Relaxed surfaces of Mn2CuAl (P4/mmm)

Miller indices refer to the conventional cell with roughly a = 2.8 Å, c = 7.1 Å. A slab's termination, or an adsorbate's site, needn't be the most stable one. Unless it was free, the lattice is the bulk crystal's, which may come from another functional.

A (001) slab (4 Al, 4 Cu and 8 Mn atoms), relaxed in r2SCAN with the first 8 atoms held:
16
Lattice="3.8241 0 0 0 3.8241 0 0 0 27.4688" pbc="T T F"
Al 0 0 10.887
Al 1.912 1.912 10.887
Mn 1.912 0 12.836
Mn 0 1.912 12.836
Cu 0 0 14.633
Cu 1.912 1.912 14.633
Mn 1.912 0 16.43
Mn 0 1.912 16.43
Cu 0 0 7.178
Cu 1.912 1.912 7.178
Mn 1.912 0 8.928
Mn 0 1.912 8.928
Al 0 0 18.363
Al 1.912 1.912 18.363
Mn 1.912 0 20.328
Mn 0 1.912 20.328

A (103) slab (24 Al, 24 Cu and 48 Mn atoms), relaxed in r2SCAN:
96
Lattice="5.408 0 0 0 22.0862 0 0 0 25.2884" pbc="T T F"
Cu 0 2.489 7.351
Cu 2.704 2.489 7.351
Mn 1.352 4.734 7.533
Mn 4.056 4.734 7.533
Mn 1.352 15.894 7.569
Mn 4.056 15.894 7.569
Al 0 18.239 7.885
Al 2.704 18.239 7.885
Al 0 7.114 7.972
Al 2.704 7.114 7.972
Mn 1.352 20.511 8.544
Mn 4.056 20.511 8.544
Mn 1.352 9.414 8.598
Mn 4.056 9.414 8.598
Cu 0 0.589 8.951
Cu 2.704 0.589 8.951
Cu 0 11.573 9.054
Cu 2.704 11.573 9.054
Mn 1.352 13.82 9.308
Mn 4.056 13.82 9.308
Mn 1.352 2.819 9.442
Mn 4.056 2.819 9.442
Al 0 5.152 9.909
Al 2.704 5.152 9.909
Al 0 16.182 9.874
Al 2.704 16.182 9.874
Mn 1.352 18.489 10.333
Mn 4.056 18.489 10.333
Mn 1.352 7.443 10.423
Mn 4.056 7.443 10.423
Cu 0 20.687 10.789
Cu 2.704 20.687 10.789
Cu 0 9.62 10.864
Cu 2.704 9.62 10.864
Mn 1.352 0.794 11.192
Mn 4.056 0.794 11.192
Mn 1.352 11.84 11.226
Mn 4.056 11.84 11.226
Al 0 14.148 11.711
Al 2.704 14.148 11.711
Al 0 3.116 11.753
Al 2.704 3.116 11.753
Mn 1.352 16.458 12.206
Mn 4.056 16.458 12.206
Mn 1.352 5.417 12.268
Mn 4.056 5.417 12.268
Cu 0 18.671 12.599
Cu 2.704 18.671 12.599
Cu 0 7.625 12.69
Cu 2.704 7.625 12.69
Mn 1.352 20.879 13.02
Mn 4.056 20.879 13.02
Mn 1.352 9.838 13.082
Mn 4.056 9.838 13.082
Al 0 1.093 13.535
Al 2.704 1.093 13.535
Al 0 12.148 13.578
Al 2.704 12.148 13.578
Mn 1.352 3.416 14.096
Mn 4.056 3.416 14.096
Mn 1.352 14.456 14.062
Mn 4.056 14.456 14.062
Cu 0 16.676 14.424
Cu 2.704 16.676 14.424
Cu 0 5.609 14.499
Cu 2.704 5.609 14.499
Mn 1.352 18.852 14.866
Mn 4.056 18.852 14.866
Mn 1.352 7.807 14.956
Mn 4.056 7.807 14.956
Al 0 10.113 15.414
Al 2.704 10.113 15.414
Al 0 21.144 15.38
Al 2.704 21.144 15.38
Mn 1.352 1.39 15.846
Mn 4.056 1.39 15.846
Mn 1.352 12.476 15.981
Mn 4.056 12.476 15.981
Cu 0 14.723 16.234
Cu 2.704 14.723 16.234
Cu 0 3.621 16.338
Cu 2.704 3.621 16.338
Mn 1.352 5.785 16.745
Mn 4.056 5.785 16.745
Mn 1.352 16.882 16.69
Mn 4.056 16.882 16.69
Al 0 19.182 17.316
Al 2.704 19.182 17.316
Al 0 8.057 17.403
Al 2.704 8.057 17.403
Mn 1.352 10.402 17.72
Mn 4.056 10.402 17.72
Mn 1.352 21.562 17.756
Mn 4.056 21.562 17.756
Cu 0 1.721 17.938
Cu 2.704 1.721 17.938
